Relaxed structures: P63mc CdS(10-10) on P63mc CdBr2(0001) [4H polytype]

1 cell of CdS(10-10) on 2 of CdBr2(0001), with [1-210] along [11-20]; the film is strained by +2.2% and −3.8% in the plane and +1.3% along its normal. The learned potential PET-MAD placed the film on the substrate, for up to three pairs of terminations. DFT then relaxed up to 6 Å on each side of the interface, with the rest of the substrate held and the rest of the film rigid, and the same atoms of each slab alone.

The interface (16 Br, 20 Cd and 12 S atoms), relaxed in r2SCAN+rVV10:
48
Lattice="3.99 0 0 0 6.9108 0 0 0 57.6" pbc="T T F"
Br 0 2.3 6.589
Br 1.995 5.755 6.589
Cd 1.996 1.148 8.149
Cd 0.001 4.603 8.149
Br 1.995 3.451 9.71
Br 0 6.907 9.71
Br 1.995 1.152 12.852
Br 0 4.607 12.852
Cd 0 2.304 14.423
Cd 1.995 5.759 14.423
Br 0 0 15.994
Br 1.995 3.455 15.994
Br 0 2.304 19.159
Br 1.995 5.759 19.159
Cd 1.995 1.152 20.73
Cd 0 4.607 20.73
Br 0 0 22.3
Br 1.995 3.455 22.3
Br 1.984 1.206 25.42
Br 3.98 4.571 25.436
Cd 1.983 5.784 26.947
Cd 3.979 2.294 27.031
Br 3.976 6.877 28.483
Br 1.984 3.483 28.614
S 1.969 0.625 31.316
Cd 1.968 2.968 31.885
Cd 3.964 6.82 32.623
S 3.963 4.232 32.674
S 3.962 0.816 35.017
Cd 3.962 3.356 35.084
S 1.968 4.29 36.311
Cd 1.966 6.849 36.286
S 1.967 0.834 38.657
Cd 1.968 3.396 38.681
Cd 3.961 6.849 39.927
S 3.962 4.29 39.952
S 3.962 0.834 42.298
Cd 3.963 3.396 42.322
S 1.968 4.29 43.593
Cd 1.966 6.849 43.569
S 1.967 0.834 45.939
Cd 1.968 3.396 45.963
Cd 3.962 6.779 47.131
S 3.963 4.241 47.273
S 3.962 0.741 49.533
Cd 3.966 3.332 49.705
Cd 1.966 6.321 50.218
S 1.971 4.059 51.016

The strained slab of P63mc CdS(10-10) alone (12 Cd and 12 S atoms), relaxed in r2SCAN+rVV10:
24
Lattice="3.99 0 0 0 6.9108 0 0 0 33.6" pbc="T T F"
S 1.964 0.621 6.909
Cd 1.968 2.882 7.707
Cd 3.958 6.796 8.216
S 3.962 4.206 8.395
S 3.96 0.786 10.658
Cd 3.961 3.322 10.793
S 1.966 4.29 11.986
Cd 1.965 6.849 11.961
S 1.966 0.834 14.332
Cd 1.966 3.396 14.356
S 3.961 4.29 15.627
Cd 3.96 6.849 15.602
S 3.961 0.834 17.973
Cd 3.961 3.396 17.997
Cd 1.965 6.849 19.244
S 1.966 4.29 19.268
S 1.966 0.834 21.614
Cd 1.966 3.396 21.638
Cd 3.96 6.779 22.806
S 3.961 4.241 22.948
S 3.96 0.741 25.208
Cd 3.965 3.332 25.38
Cd 1.965 6.321 25.893
S 1.969 4.059 26.691
